Relaxed point defects in ScZr4N (C2/c)

Each is one defect in a periodic cell, named by the atoms that it adds and removes. Nearby atoms may have rearranged, and its site needn't be the most stable one. Unless it was free, the lattice is the bulk crystal's, which may come from another functional.

Cu in place of one Sc atom (CuN8Sc7Zr32), relaxed in r2SCAN:
48
Lattice="2.9177 5.7085 -7.7387 2.9177 -5.7085 -7.7387 -5.0823 0 -15.4947" pbc="T T T"
Zr 0.988 -0.902 -25.966
Zr -0.931 3.843 -23.618
Zr -0.979 -1.838 -23.517
N -2.171 0.032 -23.169
Zr 2.033 -0.998 -22.839
Zr -0.468 0.889 -22.073
Zr 0.121 -1.947 -20.503
Zr 0.135 3.748 -20.479
Zr -2.42 -3.85 -19.79
Zr 3.097 -0.998 -19.741
Zr -2.39 1.827 -19.745
N 1.84 -2.835 -19.363
Zr 0.624 1.011 -18.952
Zr -1.922 -0.894 -18.31
Sc 1.107 -1.98 -17.436
Sc -4.354 0.878 -17.407
Sc 1.105 3.728 -17.405
Zr -1.33 -3.743 -16.64
Zr 4.141 -0.902 -16.614
Zr -1.332 1.966 -16.612
Zr 1.618 1.019 -15.841
N 0.368 -2.848 -15.495
N 0.372 2.873 -15.478
Zr -0.852 -0.991 -15.139
Zr 2.077 -1.961 -14.363
Zr -3.367 0.866 -14.354
Zr 2.091 3.762 -14.338
Sc -0.353 -3.704 -13.551
Sc -0.353 2.004 -13.551
Sc 5.106 -0.878 -13.543
Zr 2.661 0.866 -12.748
Zr 0.147 -0.991 -11.964
N -1.074 -2.848 -11.608
N 4.376 -0.01 -11.604
Zr -2.324 1.019 -11.261
Zr 3.191 3.871 -11.325
Zr 3.143 -1.865 -11.224
Zr 0.624 -3.743 -10.463
Zr 0.627 1.966 -10.491
Sc 3.648 0.878 -9.696
Zr 1.216 -0.894 -8.793
Zr -1.33 1.011 -8.151
N 2.918 5.698 -7.742
Zr 1.685 1.827 -7.358
Zr 1.715 -3.85 -7.313
Cu 2.188 -1.033 -5.804
Zr -0.238 0.889 -5.03
N 1.465 0.032 -3.933

Cu in place of one Zr atom (CuN8Sc8Zr31), relaxed in r2SCAN:
48
Lattice="2.9177 5.7085 -7.7387 2.9177 -5.7085 -7.7387 -5.0823 0 -15.4947" pbc="T T T"
N -0.696 -0.001 -27.113
Zr 1.003 -0.905 -25.984
Sc -1.415 0.823 -25.165
Zr -0.944 -1.882 -23.589
Zr -0.973 3.861 -23.63
Zr 2.06 -0.989 -22.841
Zr -0.487 0.915 -22.115
Zr 0.12 3.778 -20.499
Zr 0.183 -1.922 -20.435
Zr -2.387 -3.852 -19.754
Zr 3.109 -0.934 -19.659
Zr -2.414 1.858 -19.743
N 1.821 2.859 -19.369
N 1.895 -2.804 -19.28
Zr 0.555 1.021 -19.006
Zr -1.97 -0.906 -18.213
Sc 1.189 -1.956 -17.361
Sc 1.096 3.694 -17.416
Cu 4.148 -0.902 -16.659
Zr -1.31 -3.74 -16.63
Zr -1.334 1.95 -16.591
Zr 1.596 0.976 -15.842
N 0.389 -2.867 -15.497
N 0.377 2.856 -15.47
Zr -0.806 -0.983 -15.116
Zr 2.086 -1.928 -14.404
Zr -3.378 0.923 -14.356
Zr 2.084 3.741 -14.35
Sc -0.355 -3.698 -13.558
Sc 5.074 -0.844 -13.576
Sc -0.331 2.039 -13.507
Zr 2.666 0.914 -12.712
Zr 0.137 -0.998 -11.986
Zr 3.143 -1.866 -11.271
Zr -2.276 1.028 -11.231
Zr 3.166 3.873 -11.228
Zr 0.577 -3.788 -10.524
Zr 0.662 1.96 -10.411
Zr 1.224 -0.943 -8.887
Zr -1.323 0.978 -8.122
N 2.915 5.668 -7.773
N 2.911 -0.034 -7.738
Zr 1.642 -3.96 -7.384
Zr 1.688 1.818 -7.416
Sc 2.188 -0.886 -5.803
Zr -0.227 0.918 -5.04
N 1.439 0.015 -3.879
Sc 0.642 0.829 -1.946

Cu in place of one N atom (CuN7Sc8Zr32), relaxed in r2SCAN:
48
Lattice="2.9177 5.7085 -7.7387 2.9177 -5.7085 -7.7387 -5.0823 0 -15.4947" pbc="T T T"
Sc 0.141 -1.233 -28.655
N -0.663 -0.016 -27.048
Zr 1.013 -0.926 -25.853
Sc -1.409 0.919 -25.178
Zr -0.922 -1.809 -23.579
Zr -0.885 3.808 -23.582
N -2.137 0.107 -23.232
Zr 2.094 -1.013 -22.863
Zr -0.425 0.983 -22.117
Sc -2.852 -0.726 -21.304
Zr 0.103 -1.973 -20.527
Zr 0.204 3.751 -20.439
Zr 3.039 -1.042 -19.829
Zr -2.358 -3.903 -19.748
Zr -2.284 1.827 -19.583
N -3.605 0.018 -19.34
Zr 0.685 0.957 -18.98
Zr -1.934 -0.922 -18.191
Sc 1.091 -2.022 -17.501
Sc 1.157 3.701 -17.41
Zr 3.994 -1.157 -17.046
Zr -1.289 -3.749 -16.613
Zr -1.291 1.894 -16.58
Zr 1.73 1.019 -15.875
N 0.422 -2.82 -15.509
N 0.428 2.818 -15.492
Zr -0.825 -1 -15.119
Cu 4.737 -0.033 -15.088
Zr 2.142 -1.897 -14.416
Zr -3.406 0.903 -14.368
Zr 2.058 3.825 -14.35
Sc -0.295 -3.692 -13.563
Sc -0.351 1.942 -13.601
Zr 2.778 0.868 -12.784
Zr 0.199 -0.997 -12.006
N -1.12 2.795 -11.711
N -1.014 -2.87 -11.612
Zr -2.321 0.959 -11.284
Zr 3.224 3.835 -11.344
Zr 3.122 -1.862 -11.154
Zr 0.622 1.901 -10.62
Zr 0.676 -3.748 -10.502
Zr 1.241 -0.796 -8.843
Zr -1.261 1.044 -8.127
Zr 1.74 1.953 -7.4
Zr 1.643 -3.35 -7.327
Zr -0.179 0.986 -4.99
Sc 0.702 0.885 -1.948
